Relaxed structures from a DFT study of S substituting for Si at the coincidence interface of C54 TiSi2(001) with Ta-terminated WC-type TaN(0001)

They can include metastable forms and reference structures, such as a clean host or a free molecule. Learned potentials proposed many of the starting structures, and made any amorphous part.

A slab (N57SSi83Ta76Ti42), relaxed in r2SCAN with the first 59 atoms held:
259
Lattice="11.873 4.1324 0 2.3153 12.3972 0 0 0 34.83" pbc="T T F"
N 11.844 4.145 13.745
N 8.96 4.377 13.738
N 6.085 4.59 13.733
N 10.556 6.762 13.746
N 7.686 6.989 13.722
N 4.837 7.207 13.717
N 1.982 7.398 13.747
N 12.201 9.172 13.735
N 6.466 9.595 13.705
N 3.54 9.807 13.711
N 9.671 14.342 13.713
N 4.454 2.196 13.775
N 1.575 2.393 13.783
N 3.201 4.788 13.755
N 9.325 9.377 13.777
N 10.945 11.767 13.788
N 8.063 11.978 13.762
N 5.159 12.203 13.761
N 12.563 14.166 13.763
Ta 7.452 3.585 15.12
Ta 4.952 8.907 15.101
Ta 4.6 3.892 15.247
Ta 1.677 4.059 15.21
Ta 11.893 5.793 15.221
Ta 8.993 6.063 15.205
Ta 6.201 6.26 15.228
Ta 3.402 6.442 15.21
Ta 10.73 8.451 15.205
Ta 7.803 8.623 15.22
Ta 2.095 9.028 15.248
Ta 12.369 10.837 15.216
Ta 6.556 11.261 15.179
Ta 3.634 11.432 15.209
Ta 11.091 13.462 15.218
Ta 8.157 13.649 15.183
Ta 2.965 1.464 15.34
Ta 9.436 11.041 15.331
Ta 12.641 15.888 15.252
Si 10.111 5.504 17.448
Si 2.297 7.098 17.423
Si 11.968 9.564 17.449
Si 7.32 9.838 17.435
Si 5.025 10.939 17.399
Si 9.688 13.972 17.405
Si 5.088 2.686 17.46
Si 5.08 5.472 17.479
Si 7.348 7.04 17.46
Si 12.4 7.008 17.458
Ti 7.539 4.386 17.619
Ti 4.884 8.118 17.614
Si 2.646 9.87 17.597
Si 12.076 15.005 17.581
Ti 2.792 4.176 17.679
Ti 9.619 8.371 17.657
Ti 11.904 12.332 17.666
Ti 2.766 12.532 17.655
Ti 7.364 12.45 17.655
Si 2.771 1.491 17.88
Si 9.625 11.016 17.877
Ta 2.973 1.469 6.51
Ta 7.47 3.642 6.503
Ta 4.588 3.86 6.507
Ta 1.707 4.078 6.51
Ta 11.966 5.819 6.509
Ta 9.086 6.036 6.504
Ta 6.204 6.253 6.501
Ta 3.323 6.47 6.504
Ta 10.701 8.429 6.508
Ta 7.821 8.647 6.503
Ta 4.939 8.864 6.5
Ta 2.058 9.081 6.504
Ta 12.316 10.82 6.508
Ta 9.436 11.039 6.509
Ta 6.555 11.258 6.506
Ta 3.674 11.475 6.506
Ta 11.05 13.43 6.507
Ta 8.169 13.648 6.508
Ta 12.666 15.823 6.506
N 4.471 2.192 7.983
N 1.591 2.411 7.985
N 11.849 4.152 7.981
N 8.969 4.368 7.977
N 6.086 4.585 7.976
N 3.206 4.802 7.981
N 10.585 6.762 7.981
N 7.704 6.979 7.975
N 4.822 7.195 7.974
N 1.941 7.413 7.979
N 12.2 9.153 7.983
N 9.32 9.373 7.981
N 6.439 9.59 7.975
N 3.556 9.807 7.976
N 10.934 11.763 7.983
N 8.055 11.981 7.982
N 5.172 12.2 7.981
N 12.549 14.155 7.98
N 9.668 14.371 7.98
Ta 2.971 1.469 9.411
Ta 7.468 3.642 9.397
Ta 4.586 3.859 9.404
Ta 1.706 4.077 9.408
Ta 11.964 5.819 9.407
Ta 9.084 6.036 9.399
Ta 6.204 6.253 9.395
Ta 3.322 6.469 9.399
Ta 10.7 8.429 9.405
Ta 7.821 8.647 9.398
Ta 4.939 8.864 9.392
Ta 2.058 9.08 9.4
Ta 12.316 10.82 9.406
Ta 9.436 11.039 9.409
Ta 6.554 11.258 9.401
Ta 3.672 11.475 9.402
Ta 11.05 13.429 9.404
Ta 8.168 13.647 9.404
Ta 12.665 15.823 9.402
N 4.823 7.195 10.845
N 6.442 9.592 10.847
N 3.555 9.808 10.849
N 4.466 2.191 10.867
N 1.59 2.409 10.869
N 11.846 4.152 10.86
N 8.968 4.368 10.852
N 6.084 4.584 10.852
N 3.205 4.799 10.859
N 10.582 6.762 10.859
N 7.703 6.98 10.851
N 1.944 7.412 10.858
N 12.2 9.154 10.862
N 9.322 9.376 10.861
N 10.935 11.761 10.865
N 8.057 11.98 10.861
N 5.171 12.204 10.863
N 12.551 14.155 10.86
N 9.668 14.368 10.855
Ta 2.965 1.468 12.335
Ta 7.467 3.639 12.291
Ta 4.583 3.855 12.313
Ta 1.704 4.075 12.317
Ta 11.957 5.819 12.316
Ta 9.082 6.037 12.303
Ta 6.2 6.252 12.294
Ta 3.327 6.464 12.304
Ta 10.699 8.433 12.312
Ta 7.825 8.654 12.299
Ta 4.942 8.866 12.281
Ta 2.059 9.081 12.308
Ta 12.321 10.821 12.314
Ta 9.443 11.039 12.332
Ta 6.557 11.261 12.303
Ta 3.67 11.477 12.304
Ta 11.054 13.424 12.311
Ta 8.168 13.643 12.307
Ta 12.662 15.821 12.311
Ti 3.79 6.25 19.617
Ti 8.613 6.254 19.616
Si 8.686 3.515 19.709
Si 6.183 4.848 19.688
Si 10.97 4.842 19.726
Si 1.402 4.876 19.692
Si 11.003 7.623 19.684
Si 6.227 7.653 19.691
Si 3.727 8.991 19.702
Ti 6.153 10.379 19.692
Si 13.292 11.803 19.723
Ti 8.566 14.523 19.715
Ti 1.461 2.148 19.803
Si 3.918 3.48 19.781
Si 8.486 9.024 19.767
Ti 10.943 10.355 19.801
Si 3.852 11.783 19.794
Si 8.531 11.794 19.828
Si 6.197 13.113 19.828
Si 10.865 13.123 19.807
Ti 13.299 14.521 19.778
Si 3.786 4.88 21.843
Si 8.552 4.878 21.838
Ti 6.206 6.249 21.841
Si 3.844 7.625 21.822
Si 8.623 7.623 21.833
Si 6.129 8.976 21.836
Si 1.447 0.728 21.901
Ti 3.852 2.13 21.917
Si 1.505 3.545 21.905
Si 6.275 3.534 21.868
Ti 1.434 6.25 21.86
Ti 10.971 6.251 21.882
Si 10.9 8.952 21.899
Ti 3.782 10.367 21.876
Ti 8.554 10.365 21.903
Si 6.184 11.746 21.882
Si 10.945 11.775 21.901
Si 13.264 13.123 21.876
Si 8.521 13.15 21.908
Ti 10.917 14.548 21.886
Si 13.321 15.914 21.896
Si 4.96 6.921 23.95
Si 0.315 1.422 24.03
Si 2.601 2.802 24.034
Si 7.373 2.812 24.032
Ti 5.014 4.193 23.99
Ti 9.775 4.202 24.004
Si 2.662 5.564 24.012
Si 7.431 5.578 24.013
Si 9.724 6.941 24.019
Ti 2.622 8.31 23.978
Ti 7.372 8.297 23.956
Ti 12.134 8.31 24.026
Si 5.019 9.7 23.97
Si 9.787 9.69 24.041
Si 12.092 11.048 23.985
Si 2.581 11.079 24.029
Si 7.341 11.086 23.974
Ti 4.992 12.457 24.006
Ti 9.733 12.454 24.032
Si 12.146 13.848 23.979
Si 7.389 13.852 24.012
Si 7.361 9.748 25.993
Si 5.032 2.801 26.128
Si 4.974 5.601 26.103
Si 9.758 5.577 26.146
Si 7.266 6.922 26.138
Si 12.165 6.909 26.129
Si 2.533 6.958 26.122
Ti 4.989 8.314 26.095
Si 2.678 9.681 26.128
Si 12.07 9.725 26.138
Si 5.025 11.021 26.123
Ti 7.375 12.46 26.131
Ti 12.103 12.459 26.096
Si 12.136 15.187 26.115
Si 2.749 1.412 26.152
Ti 2.609 4.19 26.228
Ti 7.397 4.199 26.211
Si 9.674 11.073 26.156
Ti 2.647 12.44 26.249
Si 9.801 13.837 26.19
Ti 9.712 8.309 26.27
Ti 1.547 2.063 28.234
Si 4.029 3.454 28.247
Si 6.01 5.108 28.235
Ti 3.655 6.199 28.237
Ti 8.525 6.37 28.217
Ti 6.42 10.267 28.192
Ti 10.735 10.281 28.249
Ti 13.387 14.52 28.247
Ti 6.315 2.262 28.266
Si 8.788 3.298 28.267
Si 10.709 4.919 28.304
Si 1.189 5.037 28.302
Si 11.224 7.456 28.277
Si 3.802 8.979 28.292
Si 4.099 11.618 28.28
Si 13.251 11.814 28.278
Si 10.96 12.987 28.347
Si 6.191 13.132 28.344
Si 5.819 7.663 28.474
Si 8.405 12.121 28.5
S 8.697 8.841 28.556

A slab (N57SSi83Ta76Ti42), relaxed in r2SCAN with the first 59 atoms held:
259
Lattice="11.873 4.1324 0 2.3153 12.3972 0 0 0 34.83" pbc="T T F"
N 11.844 4.145 13.745
N 8.96 4.377 13.738
N 6.085 4.59 13.733
N 10.556 6.762 13.746
N 7.686 6.989 13.722
N 4.837 7.207 13.717
N 1.982 7.398 13.747
N 12.201 9.172 13.735
N 6.466 9.595 13.705
N 3.54 9.807 13.711
N 9.671 14.342 13.713
N 4.454 2.196 13.775
N 1.575 2.393 13.783
N 3.201 4.788 13.755
N 9.325 9.377 13.777
N 10.945 11.767 13.788
N 8.063 11.978 13.762
N 5.159 12.203 13.761
N 12.563 14.166 13.763
Ta 7.452 3.585 15.12
Ta 4.952 8.907 15.101
Ta 4.6 3.892 15.247
Ta 1.677 4.059 15.21
Ta 11.893 5.793 15.221
Ta 8.993 6.063 15.205
Ta 6.201 6.26 15.228
Ta 3.402 6.442 15.21
Ta 10.73 8.451 15.205
Ta 7.803 8.623 15.22
Ta 2.095 9.028 15.248
Ta 12.369 10.837 15.216
Ta 6.556 11.261 15.179
Ta 3.634 11.432 15.209
Ta 11.091 13.462 15.218
Ta 8.157 13.649 15.183
Ta 2.965 1.464 15.34
Ta 9.436 11.041 15.331
Ta 12.641 15.888 15.252
Si 10.111 5.504 17.448
Si 2.297 7.098 17.423
Si 11.968 9.564 17.449
Si 7.32 9.838 17.435
Si 5.025 10.939 17.399
Si 9.688 13.972 17.405
Si 5.088 2.686 17.46
Si 5.08 5.472 17.479
Si 7.348 7.04 17.46
Si 12.4 7.008 17.458
Ti 7.539 4.386 17.619
Ti 4.884 8.118 17.614
Si 2.646 9.87 17.597
Si 12.076 15.005 17.581
Ti 2.792 4.176 17.679
Ti 9.619 8.371 17.657
Ti 11.904 12.332 17.666
Ti 2.766 12.532 17.655
Ti 7.364 12.45 17.655
Si 2.771 1.491 17.88
Si 9.625 11.016 17.877
Ta 2.973 1.469 6.51
Ta 7.47 3.642 6.503
Ta 4.588 3.86 6.507
Ta 1.707 4.078 6.51
Ta 11.966 5.819 6.509
Ta 9.086 6.036 6.504
Ta 6.204 6.253 6.501
Ta 3.323 6.47 6.504
Ta 10.701 8.429 6.508
Ta 7.821 8.647 6.503
Ta 4.939 8.864 6.5
Ta 2.058 9.081 6.504
Ta 12.316 10.82 6.508
Ta 9.436 11.039 6.509
Ta 6.555 11.258 6.506
Ta 3.674 11.475 6.505
Ta 11.05 13.43 6.507
Ta 8.169 13.648 6.508
Ta 12.666 15.823 6.505
N 4.471 2.192 7.983
N 1.591 2.411 7.985
N 11.849 4.152 7.981
N 8.969 4.368 7.977
N 6.086 4.585 7.976
N 3.206 4.802 7.981
N 10.585 6.762 7.981
N 7.704 6.979 7.975
N 4.822 7.195 7.974
N 1.941 7.413 7.979
N 12.2 9.153 7.983
N 9.32 9.373 7.981
N 6.439 9.59 7.975
N 3.556 9.807 7.976
N 10.934 11.763 7.983
N 8.055 11.981 7.982
N 5.172 12.2 7.981
N 12.549 14.155 7.979
N 9.668 14.371 7.98
Ta 2.971 1.469 9.411
Ta 7.468 3.642 9.397
Ta 4.586 3.858 9.404
Ta 1.707 4.077 9.408
Ta 11.964 5.819 9.407
Ta 9.084 6.036 9.399
Ta 6.204 6.253 9.395
Ta 3.322 6.469 9.399
Ta 10.7 8.429 9.405
Ta 7.821 8.647 9.398
Ta 4.939 8.864 9.392
Ta 2.058 9.08 9.4
Ta 12.316 10.82 9.406
Ta 9.436 11.039 9.409
Ta 6.554 11.258 9.401
Ta 3.672 11.475 9.401
Ta 11.05 13.429 9.404
Ta 8.168 13.647 9.404
Ta 12.665 15.823 9.402
N 4.823 7.195 10.845
N 6.442 9.592 10.847
N 3.555 9.808 10.849
N 4.466 2.191 10.867
N 1.59 2.409 10.869
N 11.846 4.152 10.86
N 8.968 4.368 10.852
N 6.084 4.584 10.852
N 3.205 4.799 10.859
N 10.582 6.762 10.859
N 7.703 6.98 10.851
N 1.944 7.412 10.858
N 12.2 9.154 10.862
N 9.322 9.376 10.861
N 10.935 11.761 10.864
N 8.057 11.98 10.861
N 5.171 12.204 10.863
N 12.551 14.155 10.859
N 9.668 14.368 10.854
Ta 2.965 1.468 12.335
Ta 7.467 3.639 12.291
Ta 4.583 3.855 12.313
Ta 1.704 4.075 12.317
Ta 11.957 5.819 12.316
Ta 9.082 6.037 12.303
Ta 6.2 6.252 12.294
Ta 3.327 6.464 12.304
Ta 10.699 8.433 12.312
Ta 7.825 8.654 12.299
Ta 4.942 8.866 12.281
Ta 2.059 9.081 12.308
Ta 12.321 10.821 12.314
Ta 9.443 11.039 12.332
Ta 6.557 11.261 12.303
Ta 3.67 11.477 12.304
Ta 11.054 13.424 12.311
Ta 8.168 13.643 12.307
Ta 12.662 15.821 12.311
Ti 3.795 6.254 19.623
Ti 8.614 6.257 19.615
Si 8.682 3.51 19.699
Si 6.187 4.85 19.681
Si 10.971 4.838 19.724
Si 1.408 4.875 19.699
Si 11.001 7.624 19.68
Si 6.232 7.664 19.694
Si 3.725 8.992 19.71
Ti 6.153 10.377 19.696
Si 13.296 11.804 19.726
Ti 8.562 14.519 19.709
Ti 1.461 2.145 19.803
Si 3.913 3.477 19.78
Si 8.487 9.026 19.774
Ti 10.946 10.354 19.8
Si 3.852 11.777 19.796
Si 8.529 11.788 19.831
Si 6.19 13.103 19.832
Si 10.86 13.117 19.8
Ti 13.296 14.517 19.78
Si 6.268 3.531 21.843
Si 3.789 4.88 21.838
Si 8.556 4.879 21.818
Ti 6.192 6.254 21.828
Si 3.844 7.632 21.84
Si 8.612 7.627 21.84
Si 1.448 0.723 21.897
Ti 3.852 2.124 21.916
Si 1.503 3.543 21.901
Ti 1.427 6.254 21.868
Ti 10.97 6.255 21.871
Si 6.122 8.973 21.855
Si 10.897 8.96 21.902
Ti 3.795 10.361 21.889
Ti 8.549 10.371 21.92
Si 6.2 11.738 21.9
Si 10.952 11.775 21.899
Si 13.268 13.121 21.894
Si 8.52 13.151 21.904
Ti 10.929 14.537 21.871
Si 13.327 15.91 21.889
Si 7.427 5.593 23.937
Si 0.308 1.431 24.024
Si 2.607 2.789 24.029
Si 7.376 2.793 23.956
Ti 5.027 4.189 23.975
Ti 9.77 4.196 23.988
Si 2.666 5.564 23.985
Si 4.974 6.927 23.984
Si 9.735 6.951 24.01
Ti 2.631 8.318 24.01
Ti 7.379 8.329 23.984
Ti 12.138 8.314 24.02
Si 5.026 9.712 24.032
Si 9.792 9.692 24.032
Si 2.574 11.071 24.013
Si 7.329 11.061 24.018
Si 12.09 11.065 24.015
Ti 4.983 12.45 24
Ti 9.732 12.443 24.013
Si 7.378 13.829 24.022
Si 12.143 13.845 24.014
Si 5.028 2.803 26.119
Ti 7.411 4.195 26.055
Si 5.081 5.56 26.117
Si 9.828 5.559 26.129
Si 2.606 6.888 26.106
Si 7.368 6.929 26.096
Si 12.158 6.92 26.148
Si 7.287 9.717 26.141
Si 12.162 9.698 26.146
Si 4.913 11.064 26.122
Si 9.698 11.077 26.148
Si 9.745 13.862 26.107
Si 12.048 15.223 26.139
Si 2.671 1.398 26.172
Ti 2.662 4.194 26.156
Ti 4.961 8.278 26.186
Ti 9.738 8.332 26.233
Si 2.617 9.722 26.165
Ti 2.607 12.439 26.188
Ti 7.357 12.446 26.17
Ti 12.12 12.444 26.191
Si 3.984 3.514 28.243
Ti 3.87 6.211 28.225
Ti 8.64 6.343 28.223
Si 6.327 7.529 28.234
Si 1.666 7.553 28.242
Ti 10.904 10.346 28.238
Si 10.787 13.188 28.226
Si 6.275 13.405 28.23
Ti 1.493 2.056 28.288
Ti 6.294 2.194 28.265
Si 8.571 3.66 28.256
Si 10.848 4.847 28.251
Si 1.319 4.878 28.274
Si 6.303 4.864 28.259
Si 11.127 7.527 28.257
Si 3.648 9.194 28.274
Si 8.275 9.179 28.291
Ti 5.997 10.523 28.262
Si 8.692 11.785 28.276
Ti 13.16 14.451 28.253
S 4.997 12.475 29.641

A slab (N57SSi83Ta76Ti42), relaxed in r2SCAN with the first 59 atoms held:
259
Lattice="11.873 4.1324 0 2.3153 12.3972 0 0 0 34.83" pbc="T T F"
N 11.844 4.145 13.745
N 8.96 4.377 13.738
N 6.085 4.59 13.733
N 10.556 6.762 13.746
N 7.686 6.989 13.722
N 4.837 7.207 13.717
N 1.982 7.398 13.747
N 12.201 9.172 13.735
N 6.466 9.595 13.705
N 3.54 9.807 13.711
N 9.671 14.342 13.713
N 4.454 2.196 13.775
N 1.575 2.393 13.783
N 3.201 4.788 13.755
N 9.325 9.377 13.777
N 10.945 11.767 13.788
N 8.063 11.978 13.762
N 5.159 12.203 13.761
N 12.563 14.166 13.763
Ta 7.452 3.585 15.12
Ta 4.952 8.907 15.101
Ta 4.6 3.892 15.247
Ta 1.677 4.059 15.21
Ta 11.893 5.793 15.221
Ta 8.993 6.063 15.205
Ta 6.201 6.26 15.228
Ta 3.402 6.442 15.21
Ta 10.73 8.451 15.205
Ta 7.803 8.623 15.22
Ta 2.095 9.028 15.248
Ta 12.369 10.837 15.216
Ta 6.556 11.261 15.179
Ta 3.634 11.432 15.209
Ta 11.091 13.462 15.218
Ta 8.157 13.649 15.183
Ta 2.965 1.464 15.34
Ta 9.436 11.041 15.331
Ta 12.641 15.888 15.252
Si 10.111 5.504 17.448
Si 2.297 7.098 17.423
Si 11.968 9.564 17.449
Si 7.32 9.838 17.435
Si 5.025 10.939 17.399
Si 9.688 13.972 17.405
Si 5.088 2.686 17.46
Si 5.08 5.472 17.479
Si 7.348 7.04 17.46
Si 12.4 7.008 17.458
Ti 7.539 4.386 17.619
Ti 4.884 8.118 17.614
Si 2.646 9.87 17.597
Si 12.076 15.005 17.581
Ti 2.792 4.176 17.679
Ti 9.619 8.371 17.657
Ti 11.904 12.332 17.666
Ti 2.766 12.532 17.655
Ti 7.364 12.45 17.655
Si 2.771 1.491 17.88
Si 9.625 11.016 17.877
Ta 2.973 1.469 6.51
Ta 7.47 3.642 6.503
Ta 4.588 3.86 6.507
Ta 1.707 4.078 6.51
Ta 11.966 5.819 6.509
Ta 9.086 6.036 6.504
Ta 6.204 6.253 6.501
Ta 3.323 6.47 6.504
Ta 10.701 8.429 6.508
Ta 7.821 8.647 6.503
Ta 4.939 8.864 6.5
Ta 2.058 9.081 6.504
Ta 12.316 10.82 6.508
Ta 9.436 11.039 6.509
Ta 6.555 11.258 6.506
Ta 3.674 11.475 6.505
Ta 11.05 13.43 6.507
Ta 8.169 13.648 6.508
Ta 12.666 15.823 6.506
N 4.471 2.192 7.983
N 1.591 2.411 7.985
N 11.849 4.152 7.981
N 8.969 4.368 7.977
N 6.086 4.585 7.976
N 3.206 4.802 7.981
N 10.585 6.762 7.981
N 7.704 6.979 7.975
N 4.822 7.195 7.974
N 1.941 7.413 7.979
N 12.2 9.153 7.983
N 9.32 9.373 7.981
N 6.439 9.59 7.975
N 3.556 9.807 7.976
N 10.934 11.763 7.983
N 8.055 11.981 7.982
N 5.172 12.2 7.981
N 12.549 14.155 7.979
N 9.668 14.371 7.98
Ta 2.971 1.469 9.411
Ta 7.468 3.642 9.397
Ta 4.586 3.859 9.404
Ta 1.707 4.077 9.408
Ta 11.964 5.819 9.407
Ta 9.084 6.036 9.399
Ta 6.204 6.253 9.395
Ta 3.322 6.469 9.399
Ta 10.7 8.429 9.405
Ta 7.821 8.647 9.398
Ta 4.939 8.864 9.392
Ta 2.058 9.08 9.4
Ta 12.316 10.82 9.406
Ta 9.436 11.039 9.409
Ta 6.554 11.258 9.401
Ta 3.672 11.475 9.401
Ta 11.05 13.429 9.404
Ta 8.168 13.647 9.404
Ta 12.665 15.823 9.402
N 4.823 7.195 10.845
N 6.442 9.592 10.847
N 3.555 9.808 10.849
N 4.466 2.191 10.867
N 1.59 2.409 10.869
N 11.846 4.152 10.86
N 8.968 4.368 10.852
N 6.084 4.584 10.852
N 3.205 4.799 10.859
N 10.582 6.762 10.859
N 7.703 6.98 10.851
N 1.944 7.412 10.858
N 12.2 9.154 10.862
N 9.322 9.376 10.861
N 10.935 11.761 10.864
N 8.057 11.98 10.861
N 5.171 12.204 10.863
N 12.551 14.155 10.859
N 9.668 14.368 10.854
Ta 2.965 1.468 12.334
Ta 7.467 3.639 12.291
Ta 4.583 3.855 12.313
Ta 1.704 4.075 12.317
Ta 11.957 5.819 12.316
Ta 9.082 6.037 12.303
Ta 6.2 6.252 12.294
Ta 3.327 6.464 12.304
Ta 10.699 8.433 12.312
Ta 7.825 8.654 12.299
Ta 4.942 8.866 12.281
Ta 2.059 9.081 12.308
Ta 12.321 10.821 12.314
Ta 9.443 11.039 12.332
Ta 6.557 11.261 12.303
Ta 3.67 11.477 12.304
Ta 11.054 13.424 12.311
Ta 8.168 13.643 12.307
Ta 12.662 15.821 12.311
Ti 3.795 6.253 19.616
Ti 8.614 6.257 19.619
Si 8.68 3.51 19.705
Si 6.188 4.848 19.682
Si 10.97 4.835 19.722
Si 1.409 4.879 19.694
Si 11 7.625 19.675
Si 6.232 7.661 19.689
Si 3.725 8.992 19.709
Ti 6.153 10.379 19.699
Si 13.296 11.806 19.723
Ti 8.561 14.517 19.711
Ti 1.459 2.141 19.8
Si 3.912 3.474 19.776
Si 8.489 9.028 19.778
Ti 10.947 10.357 19.799
Si 3.852 11.778 19.8
Si 8.531 11.788 19.835
Si 6.186 13.097 19.832
Si 10.862 13.116 19.806
Ti 13.296 14.519 19.78
Si 6.269 3.531 21.849
Si 3.796 4.881 21.829
Si 8.559 4.874 21.828
Ti 6.199 6.253 21.828
Si 3.852 7.623 21.827
Si 8.615 7.628 21.84
Si 1.447 0.72 21.898
Ti 3.858 2.12 21.909
Si 1.502 3.546 21.885
Ti 1.426 6.259 21.862
Ti 10.973 6.252 21.858
Si 6.13 8.973 21.857
Si 10.897 8.959 21.895
Ti 3.79 10.359 21.891
Ti 8.546 10.376 21.93
Si 6.199 11.741 21.912
Si 10.953 11.773 21.907
Si 13.261 13.125 21.887
Si 8.512 13.153 21.913
Ti 10.923 14.536 21.879
Si 13.316 15.916 21.895
Si 0.303 1.454 24.021
Si 2.61 2.8 23.988
Si 7.363 2.791 23.967
Ti 5.019 4.187 23.976
Ti 9.769 4.196 24.017
Si 2.674 5.577 23.958
Si 7.427 5.588 23.95
Si 4.985 6.932 23.987
Si 9.748 6.94 24.001
Ti 2.633 8.312 23.977
Ti 7.396 8.322 23.989
Ti 12.145 8.329 24.003
Si 5.036 9.692 24.006
Si 9.805 9.695 24.036
Si 2.563 11.062 24.007
Si 7.327 11.069 24.045
Si 12.096 11.055 24.041
Ti 4.969 12.446 24.02
Ti 9.726 12.445 24.013
Si 7.367 13.826 24.047
Si 12.136 13.83 24.023
Si 2.593 1.487 26.133
Si 4.951 2.824 26.144
Ti 2.665 4.21 26.094
Ti 7.389 4.184 26.073
Si 5.1 5.557 26.119
Si 2.687 6.921 26.081
Si 7.407 6.9 26.111
Si 12.094 6.937 26.106
Si 2.606 9.691 26.112
Si 7.417 9.676 26.149
Si 4.93 11.056 26.139
Si 9.732 11.08 26.145
Si 9.671 13.863 26.113
Si 9.844 5.6 26.176
Ti 5.031 8.312 26.189
Ti 9.789 8.324 26.191
Si 12.196 9.636 26.209
Ti 2.572 12.412 26.169
Ti 12.107 12.445 26.209
Ti 7.291 12.455 26.234
Si 11.997 15.184 26.152
Ti 3.931 6.255 28.23
Si 1.648 7.385 28.208
Si 6.428 7.583 28.225
Si 3.604 9.021 28.239
Ti 6.186 10.396 28.227
Ti 11.003 10.476 28.229
Si 10.67 13.234 28.244
Ti 13.164 14.36 28.233
Ti 1.232 2.177 28.253
Si 3.801 3.545 28.271
Si 8.435 3.552 28.335
Si 10.732 4.524 28.286
Si 1.48 4.821 28.337
Si 6.288 4.861 28.271
Ti 8.677 6.273 28.286
Si 8.511 9.097 28.269
Si 3.875 11.652 28.264
Si 8.688 11.706 28.261
Si 5.858 13.305 28.29
Ti 8.434 14.518 28.268
S 10.962 6.157 29.628
